Relaxed crystal structures

Na2Mg(SO3)2·2H2O (P-1), relaxed in HSE06+D3:
{"group": "P-1", "cell": {"a": 5.144, "b": 5.804, "c": 7.407, "alpha": 102.91, "beta": 109.43, "gamma": 106.36}, "sites": [["Na", "2i", 0.1555, 0.4932, 0.8213], ["Mg", "1a", 0, 0, 0], ["H", "2i", 0.2302, 0.2639, 0.3982], ["H", "2i", 0.3545, 0.4564, 0.2992], ["S", "2i", 0.424, 0.0988, 0.7563], ["O", "2i", 0.179, 0.3059, 0.2725], ["O", "2i", 0.2349, 0.8004, 0.1411], ["O", "2i", 0.3429, 0.1846, 0.9344], ["O", "2i", 0.3589, 0.2762, 0.6386]]}

MgSO4·H2O (C2/c), relaxed in HSE06+D3:
{"group": "C2/c", "cell": {"a": 6.737, "b": 7.719, "c": 7.531, "beta": 117.14}, "sites": [["Mg", "4b", 0, 0.5, 0], ["S", "4e", 0, 0.1604, 0.25], ["O", "8f", 0.1738, 0.0527, 0.3994], ["O", "8f", 0.1019, 0.2724, 0.1541], ["O", "4e", 0, 0.6327, 0.25], ["H", "8f", 0.1325, 0.7074, 0.2942]]}

Mg(HSO4)2 (P21/c), relaxed in HSE06+D3:
{"group": "P2_1/n", "cell": {"a": 5.15, "b": 7.805, "c": 7.207, "beta": 89.93}, "sites": [["Mg", "2a", 0, 0, 0], ["S", "4e", 0.4891, 0.2148, 0.1758], ["O", "4e", 0.2302, 0.198, 0.0958], ["O", "4e", 0.6862, 0.1551, 0.0488], ["O", "4e", 0.5363, 0.3868, 0.2421], ["O", "4e", 0.4874, 0.0926, 0.345], ["H", "4e", 0.5879, 0.1415, 0.4481]]}

MgSiO2(OH)2 (P21/c), relaxed in HSE06+D3:
{"group": "P2_1/c", "cell": {"a": 5.798, "b": 4.146, "c": 5.301, "beta": 119.88}, "sites": [["Mg", "2a", 0, 0, 0], ["Si", "2b", 0.5, 0, 0], ["O", "4e", 0.2113, 0.2656, 0.3607], ["O", "4e", 0.6491, 0.2277, 0.3403], ["H", "4e", 0.2704, 0.056, 0.486]]}

Mg(ClO4)2·2H2O (P-1), relaxed in HSE06+D3:
{"group": "P-1", "cell": {"a": 4.714, "b": 7.534, "c": 5.739, "alpha": 80.41, "beta": 91.68, "gamma": 108.77}, "sites": [["Mg", "1a", 0, 0, 0], ["Cl", "2i", 0.6329, 0.2777, 0.725], ["O", "2i", 0.402, 0.2159, 0.9091], ["O", "2i", 0.7706, 0.1277, 0.7324], ["O", "2i", 0.854, 0.445, 0.7728], ["O", "2i", 0.5066, 0.3005, 0.5005], ["O", "2i", 0.9434, 0.156, 0.2353], ["H", "2i", 0.0556, 0.2896, 0.2245], ["H", "2i", 0.8476, 0.1177, 0.39]]}

Mg(SO3F)2·2H2O (P-1), relaxed in HSE06+D3:
{"group": "P-1", "cell": {"a": 5.126, "b": 7.545, "c": 5.283, "alpha": 76.71, "beta": 92.53, "gamma": 108.66}, "sites": [["Mg", "1a", 0, 0, 0], ["S", "2i", 0.6211, 0.2758, 0.7234], ["O", "2i", 0.3355, 0.2069, 0.806], ["O", "2i", 0.7405, 0.123, 0.7395], ["O", "2i", 0.788, 0.4373, 0.8144], ["F", "2i", 0.6094, 0.3487, 0.4239], ["O", "2i", 1.0065, 0.1674, 0.2491], ["H", "2i", 0.09, 0.3061, 0.2106], ["H", "2i", 0.896, 0.1333, 0.4067]]}

MgB4O6(OH)2 (P2), relaxed in HSE06+D3:
{"group": "P2", "cell": {"a": 4.224, "b": 6.402, "c": 4.21, "beta": 88.01}, "sites": [["Mg", "1a", 0, 0.5, 0], ["B", "1a", 0, -0.0523, 0], ["B", "1c", 0.5, 0.2256, 0], ["B", "1d", 0.5, 0.4697, 0.5], ["B", "1b", 0, 0.7187, 0.5], ["O", "2e", 0.2427, 0.093, 0.1519], ["O", "2e", 0.1475, 0.8383, 0.7476], ["O", "2e", 0.2512, 0.587, 0.3529], ["O", "2e", 0.346, 0.3385, 0.7573], ["H", "2e", 0.2741, 0.0507, 0.3694]]}

MgB2O3F(OH) (P21/c), relaxed in HSE06+D3:
{"group": "P2_1/c", "cell": {"a": 4.38, "b": 6.947, "c": 8.887, "beta": 88.61}, "sites": [["Mg", "4e", 1.0067, 0.105, 0.3268], ["B", "4e", 0.4927, 0.2625, 0.0775], ["B", "4e", 0.5561, 0.4111, 0.3311], ["F", "4e", 0.2316, 0.396, 0.034], ["O", "4e", 0.6633, 0.2724, 0.441], ["O", "4e", 0.6777, 0.3563, 0.1849], ["O", "4e", 0.3198, 0.1021, 0.1383], ["O", "4e", 0.2188, 0.4155, 0.3292], ["H", "4e", 0.1522, 0.4492, 0.4302]]}

Mg(PO2F2)2·2H2O (P-1), relaxed in HSE06+D3:
{"group": "P-1", "cell": {"a": 5.355, "b": 8.042, "c": 5.095, "alpha": 65.45, "beta": 94.27, "gamma": 109.38}, "sites": [["Mg", "1a", 0, 0, 0], ["P", "2i", 0.6171, 0.2545, 0.6161], ["O", "2i", 0.3477, 0.1617, 0.757], ["O", "2i", 0.7994, 0.1436, 0.654], ["F", "2i", 0.7579, 0.4335, 0.6812], ["F", "2i", 0.6012, 0.3623, 0.2846], ["O", "2i", 0.0398, 0.2039, 0.1559], ["H", "2i", 0.1994, 0.3126, 0.1143], ["H", "2i", 0.9585, 0.179, 0.3396]]}

Mg(SO3F)2·H2O (P2/c), relaxed in HSE06+D3:
{"group": "P2/c", "cell": {"a": 8.165, "b": 6.061, "c": 7.489, "beta": 107.81}, "sites": [["Mg", "2a", 0, 0, 0], ["H", "4g", 0.1001, 0.2844, 0.2767], ["S", "4g", 0.2512, 0.2969, 0.822], ["O", "2e", 0, 0.1842, 0.25], ["O", "4g", 0.1482, 0.2338, 0.9398], ["O", "4g", 0.215, 0.166, 0.6529], ["O", "4g", 0.2612, 0.4709, 0.2975], ["F", "4g", 0.4351, 0.2263, 0.9341]]}

Mg(HSO4)2 (C2/c), relaxed in HSE06+D3:
{"group": "C2/c", "cell": {"a": 8.621, "b": 4.969, "c": 14.691, "beta": 85.14}, "sites": [["Mg", "4a", 0, 0, 0], ["S", "8f", 0.3187, 0.0011, 0.1083], ["O", "8f", 0.1728, 0.1012, 0.0805], ["O", "8f", 0.3476, 0.7223, 0.085], ["O", "8f", 0.4481, 0.1784, 0.0845], ["O", "8f", 0.3027, 0.0112, 0.2163], ["H", "8f", 0.2607, 0.8398, 0.241]]}

Mg(HSO4)F (Cc), relaxed in r2SCAN+rVV10:
{"group": "Cc", "cell": {"a": 6.605, "b": 8.079, "c": 7.108, "beta": 114.99}, "sites": [["Mg", "4a", 0.003, 0.4956, 0.005], ["S", "4a", 0.0066, 0.1558, 0.2449], ["O", "4a", 0.1729, 0.0554, 0.4058], ["O", "4a", 0.8298, 0.0586, 0.0913], ["O", "4a", 0.1053, 0.276, 0.158], ["O", "4a", 0.3882, 0.7644, 0.3575], ["F", "4a", 0.0296, 0.5989, 0.2638], ["H", "4a", 0.2431, 0.7092, 0.3388]]}

MgH2SO4F2 (C2/c), relaxed in r2SCAN+rVV10:
{"group": "C2/c", "cell": {"a": 9.328, "b": 8.202, "c": 6.063, "beta": 101.21}, "sites": [["Mg", "4a", 0, 0, 0], ["S", "4e", 0, 0.3436, 0.25], ["O", "8f", 0.0167, 0.2495, 0.0547], ["O", "8f", 0.1274, 0.46, 0.3166], ["F", "8f", 0.1386, 0.9755, 0.2925], ["H", "8f", 0.2175, 0.4538, 0.241]]}

MgH2SO4F2 (P21/c), relaxed in r2SCAN+rVV10:
{"group": "P2_1/n", "cell": {"a": 8.977, "b": 8.558, "c": 5.992, "beta": 100.45}, "sites": [["Mg", "2a", 0, 0, 0], ["Mg", "2d", 0, 0, 0.5], ["S", "4e", 0.0116, 0.3231, 0.2455], ["O", "4e", 0.0569, 0.2343, 0.0635], ["O", "4e", 0.0219, 0.2412, 0.4592], ["O", "4e", 0.1016, 0.4741, 0.2832], ["O", "4e", 0.8503, 0.3758, 0.1553], ["F", "4e", 0.1412, 0.9574, 0.2871], ["F", "4e", 0.8548, 1.0049, 0.207], ["H", "4e", 0.2097, 0.4655, 0.243], ["H", "4e", 0.7848, 0.4284, 0.2559]]}

MgH2SO4F2 (P21/m), relaxed in r2SCAN+rVV10:
{"group": "P2_1/m", "cell": {"a": 5.588, "b": 6.031, "c": 6.769, "beta": 96.53}, "sites": [["Mg", "2a", 0, 0, 0], ["H", "2e", 0.1215, 0.25, 0.3605], ["H", "2e", 0.6431, 0.25, 0.699], ["S", "2e", 0.2658, 0.25, 0.6827], ["O", "2e", 0.0739, 0.25, 0.5067], ["O", "2e", 0.5007, 0.25, 0.5881], ["O", "4f", 0.2464, 0.0489, 0.7977], ["F", "2e", 0.1461, 0.25, 0.165], ["F", "2e", 0.8155, 0.25, 0.8703]]}

MgH2SO4F2 (P21/c), relaxed in HSE06+D3:
{"group": "P2_1/n", "cell": {"a": 8.905, "b": 8.781, "c": 6.017, "beta": 99.1}, "sites": [["Mg", "2a", 0, 0, 0], ["Mg", "2d", 0, 0, 0.5], ["S", "4e", 0.0082, 0.3157, 0.2416], ["O", "4e", 0.0562, 0.2285, 0.0627], ["O", "4e", 0.0172, 0.2367, 0.4533], ["O", "4e", 0.0963, 0.463, 0.2755], ["O", "4e", 0.8473, 0.3646, 0.1541], ["F", "4e", 0.1414, 0.9584, 0.2822], ["F", "4e", 0.8543, 0.0015, 0.2126], ["H", "4e", 0.2071, 0.4573, 0.2426], ["H", "4e", 0.7807, 0.4214, 0.2493]]}

MgH2SO4F2 (P21/m), relaxed in HSE06+D3:
{"group": "P2_1/m", "cell": {"a": 5.756, "b": 6.053, "c": 6.78, "beta": 97.87}, "sites": [["Mg", "2a", 0, 0, 0], ["H", "2e", 0.1234, 0.25, 0.3639], ["H", "2e", 0.6322, 0.25, 0.7133], ["S", "2e", 0.2613, 0.25, 0.6885], ["O", "2e", 0.0786, 0.25, 0.508], ["O", "2e", 0.4906, 0.25, 0.6027], ["O", "4f", 0.2397, 0.051, 0.802], ["F", "2e", 0.1422, 0.25, 0.1673], ["F", "2e", 0.8175, 0.25, 0.8701]]}

MgH2SO4F2 (Pnma), relaxed in HSE06+D3:
{"group": "Pnma", "cell": {"a": 13.198, "b": 6.062, "c": 5.798}, "sites": [["Mg", "4a", 0, 0, 0], ["S", "4c", 0.8363, 0.25, 0.3043], ["O", "4c", 0.7384, 0.25, 0.171], ["O", "4c", 0.8012, 0.25, 0.5524], ["O", "8d", 0.8921, 0.051, 0.2541], ["F", "4c", 0.079, 0.25, 0.1304], ["F", "4c", 0.9388, 0.25, 0.8284], ["H", "4c", 0.6709, 0.25, 0.2638], ["H", "4c", 0.8602, 0.25, 0.6687]]}
